Relaxed structures: Pnma BaSi2O5(100) on F-43m ZnSe(111)A

3 cells of BaSi2O5(100) on 8 of ZnSe(111)A, with [010] along [10-1]; the film is strained by +4.2% and +0.6% in the plane and −1.5% along its normal. The learned potential PET-MAD placed the film on the substrate, for up to three pairs of terminations. DFT then relaxed up to 6 Å on each side of the interface, with the rest of the substrate held and the rest of the film rigid, and the same atoms of each slab alone.

The interface (18 Ba, 90 O, 56 Se, 36 Si and 56 Zn atoms), relaxed in r2SCAN+rVV10:
256
Lattice="7.9828 0 0 0 13.8267 0 0 0 56" pbc="T T F"
Zn 5.972 1.14 7.334
Zn 1.981 8.053 7.334
Se 5.996 5.759 8
Se 2.004 12.672 8
Se 4.044 2.282 8.127
Se 7.921 2.266 8.099
Se 2.007 5.814 8.132
Se 0.053 9.195 8.127
Se 3.93 9.179 8.099
Se 5.998 12.727 8.132
Zn 1.977 3.442 8.865
Zn 5.969 10.355 8.865
Zn 5.99 3.614 9.049
Zn 1.998 10.528 9.049
Zn 4.139 6.835 9.05
Zn 7.852 6.833 9.053
Zn 0.148 13.748 9.05
Zn 3.861 13.746 9.053
Se 1.993 3.455 11.344
Se 5.985 10.368 11.344
Se 5.987 3.461 11.474
Se 3.996 6.91 11.476
Se 7.979 6.912 11.479
Se 1.995 10.374 11.474
Se 0.004 13.824 11.476
Se 3.987 13.825 11.479
Zn 1.996 1.152 12.248
Zn 5.987 1.152 12.248
Zn 0 4.609 12.248
Zn 3.991 4.609 12.248
Zn 1.996 8.066 12.248
Zn 5.987 8.066 12.248
Zn 0 11.522 12.248
Zn 3.991 11.522 12.248
Se 1.996 1.152 14.692
Se 5.987 1.152 14.692
Se 0 4.609 14.692
Se 3.991 4.609 14.692
Se 1.996 8.066 14.692
Se 5.987 8.066 14.692
Se 0 11.522 14.692
Se 3.991 11.522 14.692
Zn 0 2.304 15.507
Zn 3.991 2.304 15.507
Zn 1.996 5.761 15.507
Zn 5.987 5.761 15.507
Zn 0 9.218 15.507
Zn 3.991 9.218 15.507
Zn 1.996 12.675 15.507
Zn 5.987 12.675 15.507
Se 0 2.304 17.951
Se 3.991 2.304 17.951
Se 1.996 5.761 17.951
Se 5.987 5.761 17.951
Se 0 9.218 17.951
Se 3.991 9.218 17.951
Se 1.996 12.675 17.951
Se 5.987 12.675 17.951
Zn 0 0 18.766
Zn 3.991 0 18.766
Zn 1.996 3.457 18.766
Zn 5.987 3.457 18.766
Zn 0 6.913 18.766
Zn 3.991 6.913 18.766
Zn 1.996 10.37 18.766
Zn 5.987 10.37 18.766
Se 0 0 21.21
Se 3.991 0 21.21
Se 1.996 3.457 21.21
Se 5.987 3.457 21.21
Se 0 6.913 21.21
Se 3.991 6.913 21.21
Se 1.996 10.37 21.21
Se 5.987 10.37 21.21
Zn 1.996 1.152 22.025
Zn 5.987 1.152 22.025
Zn 0 4.609 22.025
Zn 3.991 4.609 22.025
Zn 1.996 8.066 22.025
Zn 5.987 8.066 22.025
Zn 0 11.522 22.025
Zn 3.991 11.522 22.025
Se 3.982 4.635 24.448
Se 2.008 8.045 24.443
Se 6.003 8.055 24.443
Se 1.957 1.13 24.519
Se 6.047 1.217 24.481
Se 0.022 4.583 24.509
Se 7.98 11.539 24.454
Se 3.985 11.565 24.453
Zn 3.981 2.317 25.168
Zn 0.031 9.225 25.184
Zn 3.99 9.239 25.173
Zn 5.996 5.736 25.26
Zn 2.003 5.752 25.339
Zn 5.997 12.736 25.254
Zn 1.967 12.63 25.414
Zn 0.037 2.334 25.571
Se 4.017 2.43 27.623
Se 4.061 9.147 27.591
Zn 5.967 10.514 27.611
Zn 3.922 13.779 27.598
Se 5.832 5.85 27.704
Se 7.967 9.207 27.658
Se 6.138 12.859 27.707
Se 2.119 5.906 27.786
Zn 7.949 6.804 27.887
Se 1.87 12.625 27.861
Se 0.062 2.212 28.021
Zn 2.042 10.211 28.377
Zn 1.903 3.634 28.605
Zn 6.29 3.689 28.605
Ba 4.143 7.162 30.159
O 2.32 9.389 30.316
Ba 4.289 11.495 30.397
Ba 4.199 1.789 30.625
O 2.387 3.844 30.571
O 5.895 3.961 30.587
O 5.782 9.037 30.689
O 2.627 13.404 30.945
O 5.818 13.452 30.922
O 0.189 5.042 31.544
Si 1.736 4.619 31.801
Si 6.607 4.692 31.813
Si 1.688 9.585 31.774
O 0.124 10.017 31.774
O 0.221 0.526 31.922
Si 6.581 9.471 31.976
Si 1.773 0.11 32.148
Si 6.644 0.149 32.146
O 2.578 5.992 32.149
O 5.852 6.11 32.178
O 2.603 10.754 32.486
O 5.865 1.511 32.642
O 5.747 10.751 32.589
O 2.564 1.457 32.663
O 1.79 8.335 32.815
O 1.779 3.827 33.246
O 6.548 3.89 33.25
O 6.643 8.381 33.207
Si 2.583 7.046 33.436
Si 5.753 7.038 33.549
O 1.754 12.988 33.494
O 6.592 13.036 33.496
O 4.166 7.49 33.579
Si 2.576 2.542 33.867
Si 5.793 2.578 33.863
Si 2.6 11.637 33.856
Si 5.762 11.691 33.908
O 4.181 2.916 34.078
O 4.17 12.077 34.147
O 1.958 6.569 34.809
O 6.245 6.436 34.927
O 1.966 10.974 35.139
O 1.904 2.064 35.212
O 6.47 2.1 35.207
O 6.413 11.093 35.215
Ba 0.179 4.48 35.616
Ba 0.179 9.089 35.616
Ba 0.179 13.698 35.616
Ba 4.168 1.771 36.807
Ba 4.168 6.38 36.807
Ba 4.168 10.989 36.807
O 2.394 4.317 37.317
O 5.917 4.336 37.332
O 2.394 8.926 37.317
O 5.917 8.945 37.332
O 2.394 13.534 37.317
O 5.917 13.554 37.332
O 0.171 3.345 38.406
O 0.171 7.953 38.406
O 0.171 12.562 38.406
Si 1.759 3.744 38.642
Si 6.571 3.748 38.644
Si 1.759 8.353 38.642
Si 6.571 8.357 38.644
Si 1.759 12.962 38.642
Si 6.571 12.966 38.644
O 2.575 2.397 39.099
O 5.752 2.405 39.106
O 2.575 7.006 39.099
O 5.752 7.014 39.106
O 2.575 11.615 39.099
O 5.752 11.623 39.106
O 1.764 0.099 39.97
O 6.568 0.093 39.978
O 1.764 4.708 39.97
O 6.568 4.702 39.978
O 1.764 9.316 39.97
O 6.568 9.311 39.978
Si 2.582 1.442 40.433
Si 5.751 1.441 40.434
Si 2.582 6.051 40.433
Si 5.751 6.05 40.434
Si 2.582 10.66 40.433
Si 5.751 10.659 40.434
O 4.165 1.042 40.673
O 4.165 5.65 40.673
O 4.165 10.259 40.673
O 1.924 2.027 41.744
O 1.924 6.636 41.744
O 1.924 11.245 41.744
O 6.387 2.013 41.759
O 6.387 6.622 41.759
O 6.387 11.231 41.759
Ba 0.178 4.078 42.27
Ba 0.178 8.687 42.27
Ba 0.178 13.296 42.27
Ba 4.17 2.174 43.464
Ba 4.17 6.782 43.464
Ba 4.17 11.391 43.464
O 2.425 4.226 43.987
O 5.946 4.241 43.975
O 2.425 8.835 43.987
O 5.946 8.85 43.975
O 2.425 13.444 43.987
O 5.946 13.458 43.975
O 0.191 0.548 45.114
O 0.191 5.157 45.114
O 0.191 9.766 45.114
Si 1.796 0.192 45.311
Si 6.567 0.201 45.305
Si 1.796 4.801 45.311
Si 6.567 4.81 45.305
Si 1.796 9.41 45.311
Si 6.567 9.419 45.305
O 2.586 1.551 45.764
O 5.779 1.563 45.756
O 2.586 6.16 45.764
O 5.779 6.171 45.756
O 2.586 10.769 45.764
O 5.779 10.78 45.756
O 1.861 3.858 46.649
O 6.491 3.87 46.645
O 1.861 8.467 46.649
O 6.491 8.479 46.645
O 1.861 13.075 46.649
O 6.491 13.088 46.645
Si 2.608 2.462 47.14
Si 5.753 2.47 47.134
Si 2.608 7.071 47.14
Si 5.753 7.079 47.134
Si 2.608 11.68 47.14
Si 5.753 11.688 47.134
O 4.18 2.806 47.39
O 4.18 7.415 47.39
O 4.18 12.024 47.39
O 1.778 1.936 48.373
O 6.586 1.943 48.365
O 1.778 6.545 48.373
O 6.586 6.552 48.365
O 1.778 11.154 48.373
O 6.586 11.161 48.365
Ba 0.187 4.5 48.646
Ba 0.187 9.109 48.646
Ba 0.187 13.718 48.646

The strained slab of Pnma BaSi2O5(100) alone (18 Ba, 90 O and 36 Si atoms), relaxed in r2SCAN+rVV10:
144
Lattice="7.9828 0 0 0 13.8267 0 0 0 32" pbc="T T F"
Ba 4.182 2.208 6.904
Ba 4.182 6.816 6.904
Ba 4.182 11.425 6.904
O 2.596 4.26 7.178
O 5.763 4.266 7.18
O 2.596 8.868 7.178
O 5.763 8.874 7.18
O 2.595 13.477 7.178
O 5.763 13.483 7.18
O 0.189 0.525 8.146
O 0.189 5.134 8.147
O 0.189 9.742 8.146
Si 1.762 0.182 8.409
Si 6.599 0.186 8.411
Si 1.762 4.791 8.409
Si 6.599 4.795 8.411
Si 1.762 9.399 8.409
Si 6.599 9.403 8.411
O 2.508 1.579 8.893
O 5.857 1.585 8.895
O 2.507 6.188 8.894
O 5.857 6.194 8.896
O 2.507 10.797 8.893
O 5.857 10.803 8.895
O 1.789 3.883 9.785
O 6.569 3.889 9.788
O 1.789 8.492 9.785
O 6.568 8.498 9.788
O 1.789 13.101 9.785
O 6.569 13.107 9.787
Si 2.575 2.52 10.235
Si 5.785 2.524 10.238
Si 2.575 7.128 10.236
Si 5.785 7.133 10.238
Si 2.575 11.738 10.235
Si 5.785 11.742 10.238
O 4.179 2.874 10.429
O 4.179 7.482 10.429
O 4.179 12.092 10.428
O 1.943 1.945 11.561
O 6.417 1.954 11.565
O 1.942 6.554 11.561
O 6.417 6.563 11.565
O 1.943 11.164 11.561
O 6.417 11.172 11.565
Ba 0.189 4.496 12.073
Ba 0.189 9.105 12.073
Ba 0.189 13.714 12.073
Ba 4.178 1.787 13.264
Ba 4.178 6.396 13.264
Ba 4.178 11.005 13.264
O 2.404 4.332 13.774
O 5.927 4.352 13.789
O 2.404 8.941 13.774
O 5.927 8.96 13.789
O 2.404 13.55 13.774
O 5.927 13.569 13.789
O 0.181 3.36 14.863
O 0.181 7.969 14.863
O 0.181 12.578 14.863
Si 1.768 3.76 15.099
Si 6.58 3.764 15.101
Si 1.768 8.369 15.099
Si 6.58 8.373 15.101
Si 1.768 12.978 15.099
Si 6.58 12.982 15.101
O 2.585 2.413 15.556
O 5.762 2.421 15.563
O 2.585 7.022 15.556
O 5.762 7.03 15.563
O 2.585 11.631 15.556
O 5.762 11.639 15.563
O 1.774 0.114 16.427
O 6.577 0.109 16.435
O 1.774 4.723 16.427
O 6.577 4.718 16.435
O 1.774 9.332 16.427
O 6.577 9.327 16.435
Si 2.591 1.458 16.89
Si 5.761 1.457 16.891
Si 2.591 6.067 16.89
Si 5.761 6.066 16.891
Si 2.591 10.676 16.89
Si 5.761 10.675 16.891
O 4.175 1.057 17.13
O 4.175 5.666 17.13
O 4.175 10.275 17.13
O 1.934 2.043 18.201
O 6.397 2.029 18.215
O 6.397 6.637 18.215
O 1.934 6.652 18.201
O 6.397 11.246 18.215
O 1.934 11.261 18.201
Ba 0.188 4.094 18.727
Ba 0.188 8.703 18.727
Ba 0.188 13.312 18.727
Ba 4.18 2.189 19.921
Ba 4.18 6.798 19.921
Ba 4.18 11.407 19.921
O 2.435 4.242 20.444
O 5.955 4.256 20.432
O 2.435 8.851 20.444
O 5.955 8.865 20.432
O 2.435 13.46 20.444
O 5.955 13.474 20.432
O 0.201 0.564 21.571
O 0.201 5.173 21.571
O 0.201 9.782 21.571
Si 1.805 0.208 21.768
Si 6.576 0.217 21.762
Si 1.805 4.817 21.768
Si 6.576 4.826 21.762
Si 1.805 9.426 21.768
Si 6.576 9.435 21.762
O 2.596 1.567 22.221
O 5.789 1.578 22.213
O 2.596 6.176 22.221
O 5.789 6.187 22.213
O 2.596 10.785 22.221
O 5.789 10.796 22.213
O 1.871 3.873 23.106
O 6.501 3.886 23.102
O 1.871 8.482 23.106
O 6.501 8.495 23.102
O 1.871 13.091 23.106
O 6.501 13.104 23.102
Si 2.618 2.478 23.597
Si 5.763 2.486 23.591
Si 2.618 7.087 23.597
Si 5.763 7.095 23.591
Si 2.618 11.696 23.597
Si 5.763 11.704 23.591
O 4.19 2.821 23.846
O 4.19 7.43 23.846
O 4.19 12.039 23.846
O 1.788 1.952 24.83
O 6.596 1.959 24.822
O 1.788 6.561 24.83
O 6.596 6.568 24.822
O 1.788 11.17 24.83
O 6.596 11.177 24.822
Ba 0.197 4.516 25.103
Ba 0.197 9.125 25.103
Ba 0.197 13.734 25.103

The interface (18 Ba, 90 O, 56 Se, 36 Si and 56 Zn atoms), relaxed in r2SCAN+rVV10:
256
Lattice="7.9828 0 0 0 13.8267 0 0 0 57.6" pbc="T T F"
Se 3.997 2.266 7.033
Se 1.966 5.786 7.035
Se 6.033 5.787 7.04
Se 0.006 9.179 7.033
Se 2.041 12.7 7.04
Se 5.958 12.699 7.035
Zn 4 0.006 8.013
Zn 0.008 6.919 8.013
Zn 2.423 3.704 8.061
Zn 5.571 3.703 8.062
Zn 3.998 6.431 8.061
Zn 1.58 10.617 8.062
Zn 6.415 10.617 8.061
Zn 0.006 13.345 8.061
Se 0.004 0.018 10.436
Se 1.983 3.449 10.435
Se 6.003 3.45 10.439
Se 3.995 6.932 10.436
Se 2.011 10.364 10.439
Se 5.974 10.362 10.435
Se 3.994 0.002 10.462
Se 0.003 6.915 10.462
Zn 2.017 1.144 11.259
Zn 5.972 1.144 11.258
Zn 0.002 4.631 11.258
Zn 3.991 4.611 11.268
Zn 1.981 8.057 11.258
Zn 6.009 8.057 11.259
Zn 0 11.525 11.268
Zn 3.993 11.545 11.258
Se 1.996 1.152 13.705
Se 5.987 1.152 13.705
Se 0 4.609 13.705
Se 3.991 4.609 13.705
Se 1.996 8.066 13.705
Se 5.987 8.066 13.705
Se 0 11.522 13.705
Se 3.991 11.522 13.705
Zn 0 2.304 14.52
Zn 3.991 2.304 14.52
Zn 1.996 5.761 14.52
Zn 5.987 5.761 14.52
Zn 0 9.218 14.52
Zn 3.991 9.218 14.52
Zn 1.996 12.675 14.52
Zn 5.987 12.675 14.52
Se 0 2.304 16.964
Se 3.991 2.304 16.964
Se 1.996 5.761 16.964
Se 5.987 5.761 16.964
Se 0 9.218 16.964
Se 3.991 9.218 16.964
Se 1.996 12.675 16.964
Se 5.987 12.675 16.964
Zn 0 0 17.779
Zn 3.991 0 17.779
Zn 1.996 3.457 17.779
Zn 5.987 3.457 17.779
Zn 0 6.913 17.779
Zn 3.991 6.913 17.779
Zn 1.996 10.37 17.779
Zn 5.987 10.37 17.779
Se 0 0 20.223
Se 3.991 0 20.223
Se 1.996 3.457 20.223
Se 5.987 3.457 20.223
Se 0 6.913 20.223
Se 3.991 6.913 20.223
Se 1.996 10.37 20.223
Se 5.987 10.37 20.223
Zn 1.996 1.152 21.038
Zn 5.987 1.152 21.038
Zn 0 4.609 21.038
Zn 3.991 4.609 21.038
Zn 1.996 8.066 21.038
Zn 5.987 8.066 21.038
Zn 0 11.522 21.038
Zn 3.991 11.522 21.038
Se 1.996 1.152 23.482
Se 5.987 1.152 23.482
Se 0 4.609 23.482
Se 3.991 4.609 23.482
Se 1.996 8.066 23.482
Se 5.987 8.066 23.482
Se 0 11.522 23.482
Se 3.991 11.522 23.482
Zn 0.003 9.218 24.133
Zn 0 2.305 24.163
Zn 3.981 2.31 24.308
Zn 5.992 5.761 24.312
Zn 3.996 9.223 24.283
Zn 1.99 12.678 24.306
Zn 1.954 5.742 24.48
Zn 6.027 12.659 24.466
Se 7.838 2.33 26.524
Se 0.145 9.266 26.49
Se 4.111 9.212 26.745
Se 3.83 2.314 26.785
Se 5.959 5.853 26.778
Se 2.03 12.78 26.77
Zn 5.858 3.503 26.899
Zn 2.115 10.438 26.904
Se 1.767 5.665 27.084
Se 6.21 12.579 27.067
Zn 3.82 6.858 27.19
Zn 4.168 13.79 27.175
Zn 0.136 0.303 27.947
Zn 7.884 7.254 27.907
Zn 6.238 10.04 27.856
Zn 1.674 3.109 28.012
Se 6.65 8.436 29.563
Se 1.266 1.467 29.673
Ba 6.984 1.787 32.376
Ba 6.958 6.396 32.402
Ba 6.968 10.917 32.384
O 5.363 3.844 32.634
O 5.368 12.997 32.638
O 0.565 3.858 32.651
O 0.588 8.423 32.703
O 5.35 8.42 32.703
O 0.561 12.998 32.658
O 2.97 0.057 33.605
O 2.969 4.713 33.631
O 2.969 9.334 33.703
Si 1.398 4.366 33.894
Si 4.54 4.355 33.883
Si 1.398 8.966 33.941
Si 4.539 8.962 33.941
Si 1.399 13.549 33.878
Si 4.543 13.546 33.869
O 0.667 1.131 34.358
O 5.283 1.121 34.352
O 5.291 5.742 34.393
O 0.654 5.755 34.4
O 5.318 10.343 34.416
O 0.627 10.351 34.416
O 4.566 3.426 35.244
O 1.37 3.438 35.255
O 4.566 8.042 35.308
O 1.366 8.054 35.313
O 1.37 12.662 35.269
O 4.57 12.655 35.258
Si 0.585 2.071 35.7
Si 5.355 2.062 35.693
Si 0.581 6.684 35.746
Si 5.355 6.674 35.739
Si 0.579 11.311 35.743
Si 5.36 11.307 35.74
O 6.96 2.422 35.876
O 6.958 7.033 35.941
O 6.96 11.67 35.956
O 1.206 1.505 37.036
O 4.732 1.495 37.027
O 1.212 6.105 37.069
O 4.724 6.09 37.061
O 1.222 10.744 37.067
O 4.715 10.74 37.062
Ba 2.971 4.05 37.56
Ba 2.971 8.658 37.56
Ba 2.971 13.267 37.56
Ba 6.96 1.341 38.751
Ba 6.96 5.95 38.751
Ba 6.96 10.559 38.751
O 0.726 3.905 39.276
O 5.186 3.886 39.261
O 0.726 8.514 39.276
O 5.186 8.495 39.261
O 0.726 13.123 39.276
O 5.186 13.104 39.261
O 2.963 2.914 40.351
O 2.963 7.523 40.351
O 2.963 12.132 40.351
Si 1.38 3.317 40.588
Si 4.551 3.314 40.587
Si 1.38 7.926 40.588
Si 4.551 7.923 40.587
Si 1.38 12.535 40.588
Si 4.551 12.532 40.587
O 5.367 1.967 41.043
O 5.367 6.576 41.043
O 5.367 11.184 41.043
O 0.561 1.975 41.051
O 0.561 6.584 41.051
O 0.561 11.193 41.051
O 1.377 4.271 41.923
O 4.556 4.277 41.915
O 1.377 8.88 41.923
O 4.556 8.886 41.915
O 1.377 13.489 41.923
O 4.556 13.495 41.915
Si 0.56 1.011 42.379
Si 5.373 1.012 42.377
Si 0.56 5.62 42.379
Si 5.373 5.621 42.377
Si 0.56 10.228 42.379
Si 5.373 10.23 42.377
O 6.957 0.611 42.618
O 6.957 5.22 42.618
O 6.957 9.829 42.618
O 1.196 1.582 43.703
O 4.716 1.597 43.689
O 1.196 6.191 43.703
O 4.716 6.206 43.689
O 1.196 10.8 43.703
O 4.716 10.815 43.689
Ba 2.97 3.648 44.214
Ba 2.97 8.256 44.214
Ba 2.97 12.865 44.214
Ba 6.962 1.743 45.408
Ba 6.962 6.352 45.408
Ba 6.962 10.961 45.408
O 0.754 3.81 45.919
O 5.217 3.795 45.931
O 0.754 8.419 45.919
O 5.217 8.404 45.931
O 0.754 13.028 45.919
O 5.217 13.013 45.931
O 2.983 0.118 47.058
O 2.983 4.727 47.058
O 2.983 9.335 47.058
Si 1.376 4.38 47.249
Si 1.376 8.988 47.249
Si 1.376 13.597 47.249
Si 4.587 4.37 47.255
Si 4.587 8.979 47.255
Si 4.587 13.588 47.255
O 0.588 1.132 47.701
O 5.378 1.12 47.708
O 0.588 5.741 47.701
O 5.378 5.729 47.708
O 0.588 10.35 47.701
O 5.378 10.338 47.708
O 1.3 3.44 48.59
O 4.653 3.427 48.593
O 1.3 8.049 48.59
O 4.653 8.036 48.593
O 4.653 12.645 48.593
O 1.3 12.657 48.59
Si 0.562 2.04 49.078
Si 5.399 2.031 49.084
Si 0.562 6.649 49.078
Si 5.399 6.64 49.084
Si 5.399 11.249 49.084
Si 0.562 11.258 49.078
O 6.971 2.375 49.334
O 6.971 6.984 49.334
O 6.971 11.593 49.334
O 1.395 1.512 50.309
O 4.57 1.506 50.317
O 1.395 6.121 50.309
O 4.57 6.114 50.317
O 1.395 10.73 50.309
O 4.57 10.723 50.317
Ba 2.979 4.069 50.59
Ba 2.979 8.678 50.59
Ba 2.979 13.287 50.59
